Relaxed structures: P-6m2 WC(10-10) on F-43m GaSb(100)

9 cells of WC(10-10) on 4 of GaSb(100), with [0001] along [01-1]; the film is strained by +1.7% and −0.9% in the plane and −0.2% along its normal. The learned potential PET-MAD placed the film on the substrate, for up to three pairs of terminations. DFT then relaxed up to 6 Å on each side of the interface, with the rest of the substrate held and the rest of the film rigid, and the same atoms of each slab alone.

The interface (45 C, 32 Ga, 32 Sb and 45 W atoms), relaxed in r2SCAN+rVV10:
154
Lattice="0 8.6404 0 -8.6404 0 0 0 0 50.4" pbc="T T F"
Sb -2.249 0.001 7.272
Sb -6.569 4.321 7.272
Ga -2.153 1.584 9.259
Ga -6.476 2.728 9.256
Ga -6.473 5.904 9.259
Ga -2.156 7.048 9.256
Sb -8.637 2.159 10.68
Sb -4.316 2.17 10.676
Sb -8.636 6.491 10.676
Sb -4.317 6.479 10.68
Ga -8.618 0.004 12.232
Ga -4.343 0.006 12.221
Ga -4.298 4.324 12.232
Ga -0.023 4.326 12.221
Sb -6.48 0 13.761
Sb -2.16 0 13.761
Sb -6.48 4.32 13.761
Sb -2.16 4.32 13.761
Ga -6.48 2.16 15.288
Ga -2.16 2.16 15.288
Ga -6.48 6.48 15.288
Ga -2.16 6.48 15.288
Sb -4.32 2.16 16.815
Sb 0 2.16 16.815
Sb -4.32 6.48 16.815
Sb 0 6.48 16.815
Ga -4.32 0 18.343
Ga 0 0 18.343
Ga -4.32 4.32 18.343
Ga 0 4.32 18.343
Sb -6.48 0 19.87
Sb -2.16 0 19.87
Sb -6.48 4.32 19.87
Sb -2.16 4.32 19.87
Ga -6.48 2.16 21.398
Ga -2.16 2.16 21.398
Ga -6.48 6.48 21.398
Ga -2.16 6.48 21.398
Sb -4.32 2.16 22.925
Sb 0 2.16 22.925
Sb -4.32 6.48 22.925
Sb 0 6.48 22.925
Ga -4.32 0 24.453
Ga 0 0 24.453
Ga -4.32 4.32 24.453
Ga 0 4.32 24.453
Sb -6.48 0 25.98
Sb -2.16 0 25.98
Sb -6.48 4.32 25.98
Sb -2.16 4.32 25.98
Ga -6.484 2.112 27.53
Ga -2.163 2.185 27.5
Ga -6.483 6.53 27.532
Ga -2.163 6.454 27.5
Sb -4.298 2.157 29.083
Sb -0.028 2.158 29.084
Sb -4.298 6.49 29.084
Sb -0.029 6.491 29.083
Sb -6.486 0.032 30.669
Ga -3.569 0.002 30.681
Ga -0.762 0.001 30.681
Sb -2.168 4.328 30.718
Ga -7.852 4.328 30.78
Ga -5.122 4.326 30.781
C -7.943 0.008 32.422
C -5.032 0.008 32.423
C -2.167 0.008 32.363
C -7.938 2.919 32.497
C -5.037 2.918 32.497
C -2.167 2.921 32.474
C -7.938 5.74 32.498
C -5.037 5.74 32.498
C -2.167 5.736 32.474
W -6.488 1.478 33.17
W -3.609 1.478 33.182
W -0.726 1.478 33.182
W -6.488 4.329 33.242
W -6.488 7.18 33.17
W -3.609 7.179 33.183
W -0.725 7.179 33.183
W -3.617 4.329 33.252
W -0.718 4.329 33.252
C -6.488 0.009 34.856
C -3.608 0.009 34.852
C -0.727 0.009 34.851
C -6.488 2.892 34.895
C -3.607 2.881 34.892
C -0.728 2.881 34.892
C -6.488 5.766 34.895
C -3.607 5.777 34.893
C -0.728 5.777 34.893
W -7.926 1.444 35.704
W -5.05 1.444 35.704
W -2.167 1.446 35.705
W -7.926 4.329 35.728
W -5.049 4.329 35.728
W -2.167 4.329 35.729
W -7.926 7.214 35.704
W -5.05 7.214 35.704
W -2.167 7.213 35.705
C -7.928 0.009 37.387
C -5.048 0.009 37.387
C -2.167 0.009 37.387
C -7.928 2.889 37.387
C -5.048 2.889 37.387
C -2.167 2.889 37.387
C -7.928 5.769 37.387
C -5.048 5.769 37.387
C -2.167 5.769 37.387
W -6.488 1.449 38.225
W -3.608 1.449 38.225
W -0.728 1.449 38.225
W -6.488 4.329 38.225
W -3.608 4.329 38.225
W -0.728 4.329 38.225
W -6.488 7.209 38.225
W -3.608 7.209 38.225
W -0.728 7.209 38.225
C -6.487 0.015 39.891
C -3.607 0.015 39.891
C -0.727 0.015 39.891
C -6.487 2.895 39.891
C -3.607 2.895 39.891
C -0.727 2.895 39.891
C -6.487 5.775 39.891
C -3.607 5.775 39.891
C -0.727 5.775 39.891
W -7.928 1.45 40.747
W -5.048 1.45 40.747
W -2.167 1.45 40.747
W -7.928 4.33 40.747
W -5.048 4.33 40.747
W -2.167 4.33 40.747
W -7.928 7.211 40.747
W -5.048 7.211 40.747
W -2.167 7.211 40.747
C -7.927 0.012 42.449
C -5.047 0.012 42.449
C -2.167 0.012 42.449
C -7.927 2.892 42.449
C -5.047 2.892 42.449
C -2.167 2.892 42.449
C -7.927 5.773 42.449
C -5.047 5.773 42.449
C -2.167 5.773 42.449
W -6.487 1.451 43.171
W -3.607 1.451 43.171
W -0.727 1.451 43.171
W -6.487 4.332 43.171
W -3.607 4.332 43.171
W -0.727 4.332 43.171
W -6.487 7.212 43.171
W -3.607 7.212 43.171
W -0.727 7.212 43.171

The strained slab of P-6m2 WC(10-10) alone (45 C and 45 W atoms), relaxed in r2SCAN+rVV10:
90
Lattice="0 8.6404 0 -8.6404 0 0 0 0 24" pbc="T T F"
C -7.931 0.013 6.703
C -5.051 0.013 6.703
C -2.171 0.013 6.703
C -7.931 2.893 6.703
C -5.051 2.893 6.703
C -2.171 2.893 6.703
C -7.931 5.773 6.703
C -5.051 5.773 6.703
C -2.171 5.773 6.703
W -6.491 1.453 7.307
W -3.611 1.453 7.307
W -0.731 1.453 7.307
W -6.491 4.333 7.307
W -3.611 4.333 7.307
W -0.731 4.333 7.307
W -6.491 7.213 7.307
W -3.611 7.213 7.307
W -0.731 7.213 7.307
C -6.492 0.013 9.012
C -3.612 0.013 9.012
C -0.732 0.013 9.012
C -6.492 2.893 9.012
C -3.612 2.893 9.012
C -0.732 2.893 9.012
C -6.492 5.773 9.012
C -3.612 5.773 9.012
C -0.732 5.773 9.012
W -7.932 1.453 9.835
W -5.051 1.453 9.835
W -2.171 1.453 9.835
W -7.932 4.333 9.835
W -5.051 4.333 9.835
W -2.171 4.333 9.835
W -7.932 7.213 9.835
W -5.051 7.213 9.835
W -2.171 7.213 9.835
C -7.932 0.013 11.511
C -5.051 0.013 11.511
C -2.171 0.013 11.511
C -7.932 2.893 11.511
C -5.051 2.893 11.511
C -2.171 2.893 11.511
C -7.932 5.773 11.511
C -5.051 5.773 11.511
C -2.171 5.773 11.511
W -6.492 1.453 12.349
W -3.612 1.453 12.349
W -0.731 1.453 12.349
W -6.492 4.333 12.349
W -3.612 4.333 12.349
W -0.731 4.333 12.349
W -6.492 7.214 12.349
W -3.612 7.214 12.349
W -0.731 7.214 12.349
C -6.491 0.019 14.016
C -3.611 0.019 14.016
C -0.731 0.019 14.016
C -6.491 2.899 14.016
C -3.611 2.899 14.016
C -0.731 2.899 14.016
C -6.491 5.779 14.016
C -3.611 5.779 14.016
C -0.731 5.779 14.016
W -7.931 1.455 14.871
W -5.051 1.455 14.871
W -2.171 1.455 14.871
W -7.931 4.335 14.871
W -5.051 4.335 14.871
W -2.171 4.335 14.871
W -7.931 7.215 14.871
W -5.051 7.215 14.871
W -2.171 7.215 14.871
C -7.931 0.017 16.574
C -5.051 0.017 16.574
C -2.171 0.017 16.574
C -7.931 2.897 16.574
C -5.051 2.897 16.574
C -2.171 2.897 16.574
C -7.931 5.777 16.574
C -5.051 5.777 16.574
C -2.171 5.777 16.574
W -6.491 1.456 17.296
W -3.611 1.456 17.296
W -0.731 1.456 17.296
W -6.491 4.336 17.296
W -3.611 4.336 17.296
W -0.731 4.336 17.296
W -6.491 7.216 17.296
W -3.611 7.216 17.296
W -0.731 7.216 17.296

The interface (45 C, 32 Ga, 32 Sb and 45 W atoms), relaxed in r2SCAN+rVV10:
154
Lattice="0 8.6404 0 -8.6404 0 0 0 0 48" pbc="T T F"
Ga -8.632 -0.001 6.765
Ga -4.312 4.32 6.765
Sb -6.141 0 6.88
Sb -2.484 0.003 6.885
Sb -6.805 4.323 6.885
Sb -1.821 4.32 6.88
Ga -6.482 2.159 8.487
Ga -2.161 2.16 8.49
Ga -6.481 6.48 8.49
Ga -2.162 6.48 8.487
Sb -4.321 2.171 10.061
Sb 0 2.151 10.061
Sb -4.32 6.472 10.061
Sb -0.001 6.491 10.061
Ga -4.32 0 11.58
Ga 0 0 11.58
Ga -4.32 4.32 11.58
Ga 0 4.32 11.58
Sb -6.48 0 13.108
Sb -2.16 0 13.108
Sb -6.48 4.32 13.108
Sb -2.16 4.32 13.108
Ga -6.48 2.16 14.635
Ga -2.16 2.16 14.635
Ga -6.48 6.48 14.635
Ga -2.16 6.48 14.635
Sb -4.32 2.16 16.163
Sb 0 2.16 16.163
Sb -4.32 6.48 16.163
Sb 0 6.48 16.163
Ga -4.32 0 17.69
Ga 0 0 17.69
Ga -4.32 4.32 17.69
Ga 0 4.32 17.69
Sb -6.48 0 19.217
Sb -2.16 0 19.217
Sb -6.48 4.32 19.217
Sb -2.16 4.32 19.217
Ga -6.48 2.16 20.745
Ga -2.16 2.16 20.745
Ga -6.48 6.48 20.745
Ga -2.16 6.48 20.745
Sb -4.32 2.16 22.272
Sb 0 2.16 22.272
Sb -4.32 6.48 22.272
Sb 0 6.48 22.272
Ga -4.32 0 23.8
Ga 0 0 23.8
Ga -4.32 4.32 23.8
Ga 0 4.32 23.8
Sb -6.449 0.053 25.331
Sb -6.512 4.224 25.331
Sb -2.164 4.331 25.315
Sb -2.153 0.079 25.377
Ga -6.473 6.457 26.737
Ga -2.103 6.495 26.872
Ga -2.122 2.262 27.05
Ga -6.515 2.129 27.067
Sb -4.476 3.234 28.387
Sb -8.543 6.093 28.386
Sb -4.35 6.665 28.351
Sb -8.438 0.873 28.475
Ga -3.588 0.597 28.918
Ga -0.722 3.496 28.885
C -7.822 0.598 30.542
C -2.127 0.585 30.508
C -4.944 3.467 30.52
C -2.036 3.486 30.514
C -7.847 6.358 30.494
C -4.936 6.357 30.478
C -4.936 0.601 30.58
C -7.836 3.48 30.568
C -2.071 6.354 30.65
W -6.406 4.901 31.227
W -6.379 7.809 31.234
W -6.392 2.039 31.263
W -3.498 2.042 31.294
W -0.637 2.027 31.275
W -3.482 4.925 31.256
W -0.643 4.92 31.317
W -3.496 7.79 31.325
W -0.664 7.785 31.261
C -6.392 0.593 32.928
C -0.633 0.593 32.936
C -6.388 3.48 32.927
C -3.506 3.483 32.941
C -6.389 6.358 32.903
C -3.509 0.602 32.961
C -0.627 3.472 32.953
C -3.514 6.348 32.955
C -0.627 6.364 32.952
W -7.826 2.035 33.769
W -4.952 2.039 33.771
W -2.068 2.037 33.777
W -7.82 4.917 33.771
W -4.953 4.917 33.763
W -2.07 4.916 33.78
W -7.825 7.797 33.763
W -4.958 7.796 33.774
W -2.068 7.798 33.781
C -7.829 0.597 35.444
C -4.949 0.597 35.444
C -2.069 0.597 35.444
C -7.829 3.477 35.444
C -4.949 3.477 35.444
C -2.069 3.477 35.444
C -7.829 6.357 35.444
C -4.949 6.357 35.444
C -2.069 6.357 35.444
W -6.389 2.037 36.282
W -3.509 2.037 36.282
W -0.629 2.037 36.282
W -6.389 4.917 36.282
W -3.509 4.917 36.282
W -0.629 4.917 36.282
W -6.389 7.797 36.282
W -3.509 7.797 36.282
W -0.629 7.797 36.282
C -6.389 0.603 37.949
C -3.509 0.603 37.949
C -0.629 0.603 37.949
C -6.389 3.483 37.949
C -3.509 3.483 37.949
C -0.629 3.483 37.949
C -6.389 6.363 37.949
C -3.509 6.363 37.949
C -0.629 6.363 37.949
W -7.829 2.038 38.804
W -4.949 2.038 38.804
W -2.069 2.038 38.804
W -7.829 4.918 38.804
W -4.949 4.918 38.804
W -2.069 4.918 38.804
W -7.829 7.799 38.804
W -4.949 7.799 38.804
W -2.069 7.799 38.804
C -7.829 0.6 40.507
C -4.949 0.6 40.507
C -2.068 0.6 40.507
C -7.829 3.48 40.507
C -4.949 3.48 40.507
C -2.068 3.48 40.507
C -7.829 6.361 40.507
C -4.949 6.361 40.507
C -2.068 6.361 40.507
W -6.388 2.039 41.229
W -3.508 2.039 41.229
W -0.628 2.039 41.229
W -6.388 4.92 41.229
W -3.508 4.92 41.229
W -0.628 4.92 41.229
W -6.388 7.8 41.229
W -3.508 7.8 41.229
W -0.628 7.8 41.229
